Relaxed crystal structures

RbI (Fm-3m), relaxed in r2SCAN:
{"group": "Fm-3m", "cell": {"a": 7.4}, "sites": [["Rb", "4a", 0, 0, 0], ["I", "4b", 0.5, 0.5, 0.5]]}
